Relaxed structures from a DFT study of Pd on Mo's site in free-standing monolayer 2H-MoS2

They can include metastable forms and reference structures, such as a clean host or a free molecule. Learned potentials proposed many of the starting structures, and made any amorphous part.

A slab (Mo35PdS72, charge -2), relaxed in rev-vdW-DF2:
108
Lattice="19.0201 0 0 -9.5101 16.4719 0 0 0 19" pbc="T T F"
S 0.001 1.944 7.779
S 3.212 1.816 7.917
S 6.356 1.818 7.936
S 9.51 1.826 7.931
S 12.664 1.818 7.934
S 15.809 1.816 7.916
S -1.597 4.603 7.878
S 1.598 4.602 7.878
S 4.764 4.588 7.918
S 7.928 4.579 7.931
S 11.091 4.579 7.931
S 14.256 4.588 7.917
S -3.171 7.336 7.917
S 0 7.341 7.906
S 3.171 7.336 7.918
S 6.346 7.337 7.937
S 9.51 7.337 7.945
S 12.674 7.337 7.936
S -4.753 10.074 7.947
S -1.584 10.074 7.929
S 1.584 10.074 7.929
S 4.753 10.074 7.947
S 0 12.807 7.936
S -4.717 15.531 7.941
S -1.574 15.544 7.935
S 1.574 15.544 7.934
S 4.717 15.531 7.94
S 7.933 10.094 7.972
S 11.087 10.094 7.972
S -6.325 12.818 7.981
S -3.163 12.808 7.954
S 3.162 12.808 7.953
S 6.325 12.817 7.98
S 9.51 12.864 8.051
S -7.907 15.612 8.115
S 7.908 15.61 8.113
Mo 1.617 2.76 9.408
Mo 17.403 2.76 9.407
Mo 0 5.499 9.448
Mo 3.317 0.035 9.549
Mo 15.704 0.035 9.547
Mo 7.931 2.746 9.497
Mo 11.089 2.746 9.497
Mo 4.768 2.761 9.487
Mo 14.252 2.761 9.486
Mo -3.165 5.508 9.475
Mo 3.165 5.508 9.476
Mo 6.343 5.501 9.493
Mo 9.51 5.496 9.5
Mo 12.678 5.501 9.492
Mo -4.748 8.237 9.501
Mo -1.582 8.241 9.486
Mo 1.582 8.241 9.487
Mo 4.748 8.237 9.501
Mo 7.923 8.245 9.516
Mo 11.097 8.245 9.516
Mo -6.32 10.974 9.535
Mo -3.157 10.975 9.512
Mo 0 10.977 9.502
Mo 3.157 10.975 9.512
Mo 6.32 10.974 9.535
Mo -4.724 13.717 9.542
Mo -1.571 13.72 9.512
Mo 1.571 13.72 9.511
Mo 4.724 13.717 9.541
Mo -3.143 16.451 9.512
Mo 0 16.466 9.503
Mo 3.143 16.451 9.51
Mo 9.51 10.991 9.559
Mo -7.83 13.701 9.611
Mo 7.83 13.701 9.611
Pd 9.509 15.897 9.777
S -0.001 1.695 10.88
S 3.163 1.887 11.045
S 15.857 1.887 11.043
S -1.571 4.554 11.01
S 1.57 4.555 11.011
S 14.27 4.59 11.05
S 0 7.306 11.042
S 6.346 1.837 11.062
S 9.511 1.832 11.065
S 12.674 1.837 11.061
S 4.75 4.591 11.051
S 7.923 4.578 11.061
S 11.098 4.578 11.061
S -3.156 7.314 11.057
S 3.156 7.315 11.058
S 6.332 7.319 11.069
S 9.51 7.318 11.075
S 12.688 7.319 11.069
S -4.73 10.047 11.085
S 4.73 10.047 11.085
S -1.574 10.052 11.071
S 1.574 10.052 11.071
S 7.914 10.058 11.101
S 11.106 10.058 11.101
S -6.264 12.763 11.141
S -3.135 12.796 11.091
S 0 12.798 11.08
S 3.135 12.796 11.09
S 6.263 12.763 11.14
S 9.51 12.808 11.142
S -4.677 15.548 11.131
S 4.678 15.549 11.129
S -1.564 15.551 11.08
S 1.565 15.551 11.079
S -7.728 15.501 11.221
S 7.727 15.501 11.221
